Relaxed structures: TiAl12

Films of TiAl12 with (001) faces were cut to different thicknesses. Each has the bulk's composition, and bare surfaces. The in-plane lattice was held at the bulk's, and all atoms relaxed.

TiAl12 (Im-3), relaxed in r2SCAN (our DFT code):
{"group": "Im-3", "cell": {"a": 7.598}, "sites": [["Al", "24g", 0, 0.3079, 0.1874], ["Ti", "2a", 0, 0, 0]]}

TiAl12 (Im-3), relaxed in LDA (CP2K):
{"group": "Im-3", "cell": {"a": 7.512}, "sites": [["Al", "24g", 0, 0.309, 0.1859], ["Ti", "2a", 0, 0, 0]]}

The (001) surface of TiAl12 (Im-3), 3.8 Å film, relaxed in r2SCAN (our DFT code):
13
Lattice="7.5984 0 0 0 7.5984 0 0 0 15.8817" pbc="T T F"
Al 1.355 0 6.579
Al 6.243 0 6.579
Al 3.799 1.347 6.587
Al 3.799 6.251 6.587
Al 1.533 2.38 7.941
Al 6.066 2.38 7.941
Ti 3.799 3.799 7.941
Al 1.533 5.218 7.941
Al 6.066 5.218 7.941
Al 1.355 0 9.303
Al 6.243 0 9.303
Al 3.799 1.347 9.294
Al 3.799 6.251 9.294

The (001) surface of TiAl12 (Im-3), 3.8 Å film, relaxed in PBEsol (our DFT code):
13
Lattice="7.5916 0 0 0 7.5916 0 0 0 15.8817" pbc="T T F"
Al 1.35 0 6.575
Al 6.242 0 6.575
Al 3.796 1.369 6.589
Al 3.796 6.222 6.589
Al 1.501 2.4 7.941
Al 6.091 2.4 7.941
Ti 3.796 3.796 7.941
Al 1.501 5.192 7.941
Al 6.091 5.192 7.941
Al 1.35 0 9.306
Al 6.242 0 9.306
Al 3.796 1.369 9.293
Al 3.796 6.222 9.293

The (001) surface of TiAl12 (Im-3), 3.8 Å film, relaxed in LDA (CP2K):
13
Lattice="7.5115 0 0 0 7.5115 0 0 0 15.8817" pbc="T T F"
Al 1.338 0 6.588
Al 6.173 0 6.588
Al 3.756 1.356 6.599
Al 3.756 6.156 6.599
Al 1.497 2.367 7.941
Al 6.015 2.367 7.941
Ti 3.756 3.756 7.941
Al 1.497 5.144 7.941
Al 6.015 5.144 7.941
Al 1.338 0 9.293
Al 6.173 0 9.293
Al 3.756 1.356 9.282
Al 3.756 6.156 9.282

The (001) surface of TiAl12 (Im-3), 7.6 Å film, relaxed in r2SCAN (our DFT code):
26
Lattice="7.5984 0 0 0 7.5984 0 0 0 19.6774" pbc="T T F"
Al 1.317 0 6.718
Al 6.282 0 6.718
Al 3.799 1.339 6.711
Al 3.799 6.26 6.711
Ti 3.799 3.799 7.844
Al 1.453 2.417 7.944
Al 6.146 2.417 7.944
Al 1.453 5.181 7.944
Al 6.146 5.181 7.944
Al 1.399 0 9.433
Al 6.199 0 9.433
Al 3.799 1.488 9.408
Al 3.799 6.11 9.408
Al 2.4 3.799 10.245
Al 5.198 3.799 10.245
Al 0 2.311 10.27
Al 0 5.287 10.27
Al 2.347 1.382 11.734
Al 5.252 1.382 11.734
Al 2.347 6.217 11.734
Al 5.252 6.217 11.734
Ti 0 0 11.833
Al 0 2.461 12.966
Al 2.482 3.799 12.959
Al 5.116 3.799 12.959
Al 0 5.138 12.966

The (001) surface of TiAl12 (Im-3), 7.6 Å film, relaxed in PBEsol (our DFT code):
26
Lattice="7.5916 0 0 0 7.5916 0 0 0 19.6774" pbc="T T F"
Al 1.316 0 6.711
Al 6.275 0 6.711
Al 3.796 1.352 6.705
Al 3.796 6.239 6.705
Al 1.444 2.422 7.928
Al 6.148 2.422 7.928
Ti 3.796 3.796 7.875
Al 1.444 5.169 7.928
Al 6.148 5.169 7.928
Al 1.393 0 9.427
Al 6.199 0 9.427
Al 3.796 1.474 9.409
Al 3.796 6.117 9.409
Al 0 2.321 10.269
Al 2.403 3.796 10.25
Al 5.188 3.796 10.25
Al 0 5.27 10.269
Al 2.352 1.373 11.749
Al 5.24 1.373 11.749
Al 2.352 6.218 11.749
Al 5.24 6.218 11.749
Ti 0 0 11.802
Al 0 2.444 12.972
Al 2.479 3.796 12.967
Al 5.112 3.796 12.967
Al 0 5.148 12.972

The (001) surface of TiAl12 (Im-3), 7.6 Å film, relaxed in LDA (CP2K):
26
Lattice="7.5115 0 0 0 7.5115 0 0 0 19.6774" pbc="T T F"
Al 1.306 0 6.746
Al 6.206 0 6.746
Al 3.756 1.338 6.747
Al 3.756 6.174 6.747
Al 1.439 2.395 7.946
Al 6.073 2.395 7.946
Ti 3.756 3.756 7.903
Al 1.439 5.117 7.946
Al 6.073 5.117 7.946
Al 1.386 0 9.435
Al 6.126 0 9.435
Al 3.756 1.471 9.428
Al 3.756 6.041 9.428
Al 0 2.285 10.25
Al 2.37 3.756 10.242
Al 5.142 3.756 10.242
Al 0 5.226 10.25
Al 2.317 1.361 11.731
Al 5.194 1.361 11.731
Al 2.317 6.15 11.731
Al 5.194 6.15 11.731
Ti 0 0 11.775
Al 0 2.418 12.931
Al 2.45 3.756 12.932
Al 5.062 3.756 12.932
Al 0 5.094 12.931

The (001) surface of TiAl12 (Im-3), 11.4 Å film, relaxed in r2SCAN (our DFT code):
39
Lattice="7.5984 0 0 0 7.5984 0 0 0 23.4732" pbc="T T F"
Al 1.323 0 6.722
Al 6.275 0 6.722
Al 3.799 1.345 6.716
Al 3.799 6.254 6.716
Ti 3.799 3.799 7.83
Al 1.466 2.42 7.942
Al 6.132 2.42 7.942
Al 1.466 5.179 7.942
Al 6.132 5.179 7.942
Al 3.799 1.525 9.428
Al 3.799 6.073 9.428
Al 1.434 0 9.454
Al 6.165 0 9.454
Al 0 2.357 10.308
Al 2.383 3.799 10.275
Al 5.216 3.799 10.275
Al 0 5.242 10.308
Ti 0 0 11.737
Al 2.331 1.432 11.737
Al 5.267 1.432 11.737
Al 2.331 6.166 11.737
Al 5.267 6.166 11.737
Al 0 2.357 13.165
Al 2.383 3.799 13.199
Al 5.216 3.799 13.199
Al 0 5.242 13.165
Al 1.434 0 14.02
Al 6.165 0 14.02
Al 3.799 1.525 14.046
Al 3.799 6.073 14.046
Al 1.466 2.42 15.531
Al 6.132 2.42 15.531
Al 1.466 5.179 15.531
Al 6.132 5.179 15.531
Ti 3.799 3.799 15.643
Al 1.323 0 16.751
Al 6.275 0 16.751
Al 3.799 1.345 16.757
Al 3.799 6.254 16.757

The (001) surface of TiAl12 (Im-3), 11.4 Å film, relaxed in PBEsol (our DFT code):
39
Lattice="7.5916 0 0 0 7.5916 0 0 0 23.4732" pbc="T T F"
Al 1.32 0 6.707
Al 6.271 0 6.707
Al 3.796 1.358 6.697
Al 3.796 6.233 6.697
Al 1.451 2.427 7.927
Al 6.14 2.427 7.927
Ti 3.796 3.796 7.855
Al 1.451 5.165 7.927
Al 6.14 5.165 7.927
Al 1.415 0 9.441
Al 6.177 0 9.441
Al 3.796 1.502 9.408
Al 3.796 6.089 9.408
Al 0 2.365 10.321
Al 2.393 3.796 10.285
Al 5.199 3.796 10.285
Al 0 5.226 10.321
Ti 0 0 11.737
Al 2.348 1.414 11.737
Al 5.243 1.414 11.737
Al 2.348 6.178 11.737
Al 5.243 6.178 11.737
Al 0 2.365 13.152
Al 2.393 3.796 13.188
Al 5.199 3.796 13.188
Al 0 5.226 13.152
Al 1.415 0 14.033
Al 6.177 0 14.033
Al 3.796 1.502 14.065
Al 3.796 6.089 14.065
Al 1.451 2.427 15.546
Al 6.14 2.427 15.546
Al 1.451 5.165 15.546
Al 6.14 5.165 15.546
Ti 3.796 3.796 15.619
Al 1.32 0 16.766
Al 6.271 0 16.766
Al 3.796 1.358 16.776
Al 3.796 6.233 16.776

The (001) surface of TiAl12 (Im-3), 11.4 Å film, relaxed in LDA (CP2K):
39
Lattice="7.5115 0 0 0 7.5115 0 0 0 23.4732" pbc="T T F"
Al 1.309 0 6.768
Al 6.202 0 6.768
Al 3.756 1.345 6.757
Al 3.756 6.167 6.757
Ti 3.756 3.756 7.901
Al 1.445 2.398 7.97
Al 6.066 2.398 7.97
Al 1.445 5.113 7.97
Al 6.066 5.113 7.97
Al 3.756 1.498 9.445
Al 3.756 6.013 9.445
Al 1.407 0 9.474
Al 6.104 0 9.474
Al 0 2.334 10.33
Al 2.362 3.756 10.296
Al 5.15 3.756 10.296
Al 0 5.178 10.33
Ti 0 0 11.737
Al 2.315 1.405 11.737
Al 5.197 1.405 11.737
Al 2.315 6.106 11.737
Al 5.197 6.106 11.737
Al 0 2.334 13.143
Al 0 5.178 13.143
Al 2.362 3.756 13.177
Al 5.15 3.756 13.177
Al 1.407 0 13.999
Al 6.104 0 13.999
Al 3.756 1.498 14.029
Al 3.756 6.013 14.029
Al 1.445 2.398 15.504
Al 6.066 2.398 15.504
Al 1.445 5.113 15.504
Al 6.066 5.113 15.504
Ti 3.756 3.756 15.572
Al 1.309 0 16.705
Al 6.202 0 16.705
Al 3.756 1.345 16.717
Al 3.756 6.167 16.717
